Relaxed surfaces of CuAgPd2 (R-3m)

Miller indices refer to the conventional cell with roughly a = 2.8 Å, c = 26.7 Å. A slab's termination, or an adsorbate's site, needn't be the most stable one. Unless it was free, the lattice is the bulk crystal's, which may come from another functional.

A (10-14) slab (4 Ag, 4 Cu and 8 Pd atoms), relaxed in RPBE:
16
Lattice="2.8306 0 0 0 9.5898 0 0 0 21.4152" pbc="T T F"
Ag 1.415 4.02 7.044
Pd 0 1.489 7.298
Pd 0 6.603 7.302
Cu 1.415 8.87 7.501
Pd 1.415 2.288 9.539
Ag 0 4.805 9.485
Cu 0 0.027 9.622
Pd 1.415 7.333 9.621
Cu 1.415 0.808 11.793
Pd 0 3.093 11.795
Ag 1.415 5.62 11.93
Pd 0 8.137 11.876
Cu 0 1.556 13.914
Pd 1.415 3.822 14.113
Pd 1.415 8.937 14.117
Ag 0 6.405 14.372

A (10-14) slab with O added as an adsorbate (8 Ag, 8 Cu, 1 O and 16 Pd atoms), relaxed in RPBE with the first 16 atoms held:
33
Lattice="5.6612 0 0 0 9.5898 0 0 0 21.4152" pbc="T T F"
Ag 1.415 4.02 5.794
Ag 4.246 4.02 5.794
Pd 0 1.489 6.048
Pd 2.831 1.489 6.048
Pd 0 6.603 6.052
Pd 2.831 6.603 6.052
Cu 1.415 8.87 6.251
Cu 4.246 8.87 6.251
Ag 0 4.805 8.235
Ag 2.831 4.805 8.235
Pd 1.415 2.288 8.289
Pd 4.246 2.288 8.289
Cu 0 0.027 8.372
Cu 2.831 0.027 8.372
Pd 1.415 7.333 8.371
Pd 4.246 7.333 8.371
Cu 1.422 0.821 10.546
Cu 4.238 0.821 10.546
Pd 2.831 3.122 10.535
Pd 0 3.084 10.586
Pd 0 8.153 10.619
Ag 1.414 5.64 10.667
Ag 4.247 5.641 10.667
Pd 2.83 8.145 10.659
Cu 2.83 1.635 12.644
Cu 5.661 1.707 12.814
Pd 1.43 3.913 12.861
Pd 4.231 3.913 12.861
Pd 1.454 8.982 12.892
Pd 4.207 8.982 12.892
Ag 0 6.428 13.106
Ag 2.83 6.459 13.106
O 5.661 0.249 14.026

A (10-14) slab with O added as an adsorbate (8 Ag, 8 Cu, 1 O and 16 Pd atoms), relaxed in RPBE with the first 16 atoms held:
33
Lattice="5.6612 0 0 0 9.5898 0 0 0 21.4152" pbc="T T F"
Ag 1.415 4.02 5.794
Ag 4.246 4.02 5.794
Pd 0 1.489 6.048
Pd 2.831 1.489 6.048
Pd 0 6.603 6.052
Pd 2.831 6.603 6.052
Cu 1.415 8.87 6.251
Cu 4.246 8.87 6.251
Ag 0 4.805 8.235
Ag 2.831 4.805 8.235
Pd 1.415 2.288 8.289
Pd 4.246 2.288 8.289
Cu 0 0.027 8.372
Cu 2.831 0.027 8.372
Pd 1.415 7.333 8.371
Pd 4.246 7.333 8.371
Pd 0 3.103 10.547
Pd 2.831 3.134 10.549
Cu 1.396 0.835 10.559
Cu 4.265 0.835 10.559
Pd 0 8.151 10.611
Pd 2.83 8.166 10.61
Ag 1.419 5.634 10.687
Ag 4.242 5.634 10.688
Cu 2.831 1.553 12.628
Cu 0 1.531 12.826
Pd 1.424 8.94 12.848
Pd 4.238 8.94 12.848
Pd 1.48 3.869 12.927
Pd 4.182 3.869 12.929
Ag 2.83 6.443 13.111
Ag 0 6.471 13.113
O 0.001 3.023 14.021

A (10-14) slab with OH added as an adsorbate (8 Ag, 8 Cu, 1 H, 1 O and 16 Pd atoms), relaxed in RPBE with the first 16 atoms held:
34
Lattice="5.6612 0 0 0 9.5898 0 0 0 21.4152" pbc="T T F"
Ag 1.415 4.02 5.794
Ag 4.246 4.02 5.794
Pd 0 1.489 6.048
Pd 2.831 1.489 6.048
Pd 0 6.603 6.052
Pd 2.831 6.603 6.052
Cu 1.415 8.87 6.251
Cu 4.246 8.87 6.251
Ag 0 4.805 8.235
Ag 2.831 4.805 8.235
Pd 1.415 2.288 8.289
Pd 4.246 2.288 8.289
Cu 0 0.027 8.372
Cu 2.831 0.027 8.372
Pd 1.415 7.333 8.371
Pd 4.246 7.333 8.371
Cu 1.429 0.82 10.522
Cu 4.232 0.82 10.522
Pd 0 3.108 10.537
Pd 2.831 3.135 10.604
Pd 0 8.147 10.622
Pd 2.831 8.14 10.622
Ag 1.413 5.623 10.692
Ag 4.248 5.623 10.692
Cu 0 1.501 12.59
Cu 2.831 1.516 12.642
Pd 1.442 3.767 12.918
Pd 4.22 3.767 12.918
Pd 1.425 8.932 12.868
Pd 4.236 8.932 12.868
Ag 2.831 6.406 13.113
Ag 0 6.493 13.1
O 0 4.092 14.509
H 0 3.308 15.086

A (10-14) slab with OH added as an adsorbate (8 Ag, 8 Cu, 1 H, 1 O and 16 Pd atoms), relaxed in RPBE with the first 16 atoms held:
34
Lattice="5.6612 0 0 0 9.5898 0 0 0 21.4152" pbc="T T F"
Ag 1.415 4.02 5.794
Ag 4.246 4.02 5.794
Pd 0 1.489 6.048
Pd 2.831 1.489 6.048
Pd 0 6.603 6.052
Pd 2.831 6.603 6.052
Cu 1.415 8.87 6.251
Cu 4.246 8.87 6.251
Ag 0 4.805 8.235
Ag 2.831 4.805 8.235
Pd 1.415 2.288 8.289
Pd 4.246 2.288 8.289
Cu 0 0.027 8.372
Cu 2.831 0.027 8.372
Pd 1.415 7.333 8.371
Pd 4.246 7.333 8.371
Cu 1.407 0.813 10.541
Cu 4.254 0.813 10.541
Pd 2.83 3.109 10.533
Pd 0 3.077 10.577
Pd 0 8.144 10.613
Ag 1.415 5.631 10.666
Ag 4.246 5.631 10.666
Pd 2.83 8.149 10.669
Cu 2.83 1.588 12.611
Cu 0 1.665 12.762
Pd 1.431 3.881 12.861
Pd 4.229 3.881 12.861
Pd 1.463 8.911 12.867
Pd 4.197 8.912 12.867
Ag 0 6.393 13.104
Ag 2.83 6.4 13.126
O 5.659 0.291 14.232
H 5.653 0.346 15.201

A (10-14) slab with OH added as an adsorbate (8 Ag, 8 Cu, 1 H, 1 O and 16 Pd atoms), relaxed in RPBE with the first 16 atoms held:
34
Lattice="5.6612 0 0 0 9.5898 0 0 0 21.4152" pbc="T T F"
Ag 1.415 4.02 5.794
Ag 4.246 4.02 5.794
Pd 0 1.489 6.048
Pd 2.831 1.489 6.048
Pd 0 6.603 6.052
Pd 2.831 6.603 6.052
Cu 1.415 8.87 6.251
Cu 4.246 8.87 6.251
Ag 0 4.805 8.235
Ag 2.831 4.805 8.235
Pd 1.415 2.288 8.289
Pd 4.246 2.288 8.289
Cu 0 0.027 8.372
Cu 2.831 0.027 8.372
Pd 1.415 7.333 8.371
Pd 4.246 7.333 8.371
Cu 1.415 0.836 10.556
Cu 4.246 0.84 10.592
Pd 0.003 3.105 10.559
Pd 2.827 3.105 10.559
Pd 0.004 8.156 10.602
Pd 2.827 8.156 10.602
Ag 1.415 5.637 10.683
Ag 4.246 5.65 10.661
Cu 2.95 1.56 12.741
Cu 5.542 1.56 12.741
Pd 4.246 3.918 12.835
Pd 1.415 8.928 12.832
Pd 4.246 8.87 12.844
Pd 1.415 3.95 12.886
Ag 0.003 6.437 13.119
Ag 2.828 6.437 13.119
O 1.415 1.896 14.045
H 1.415 1.86 15.017

A (10-14) slab with OH added as an adsorbate (8 Ag, 8 Cu, 1 H, 1 O and 16 Pd atoms), relaxed in RPBE with the first 16 atoms held:
34
Lattice="5.6612 0 0 0 9.5898 0 0 0 21.4152" pbc="T T F"
Ag 1.415 4.02 5.794
Ag 4.246 4.02 5.794
Pd 0 1.489 6.048
Pd 2.831 1.489 6.048
Pd 0 6.603 6.052
Pd 2.831 6.603 6.052
Cu 1.415 8.87 6.251
Cu 4.246 8.87 6.251
Ag 0 4.805 8.235
Ag 2.831 4.805 8.235
Pd 1.415 2.288 8.289
Pd 4.246 2.288 8.289
Cu 0 0.027 8.372
Cu 2.831 0.027 8.372
Pd 1.415 7.333 8.371
Pd 4.246 7.333 8.371
Cu 1.415 0.813 10.533
Cu 4.246 0.812 10.527
Pd 0 3.099 10.538
Pd 2.831 3.099 10.538
Pd 0.017 8.162 10.647
Pd 2.814 8.162 10.647
Ag 1.415 5.63 10.686
Ag 4.246 5.636 10.683
Cu 2.833 1.527 12.627
Cu 5.658 1.527 12.627
Pd 1.415 3.791 12.86
Pd 4.246 3.788 12.856
Pd 4.246 8.891 12.852
Pd 1.415 8.904 12.969
Ag 2.835 6.346 13.135
Ag 5.657 6.346 13.135
O 1.415 8.921 14.979
H 1.415 0.254 15.288
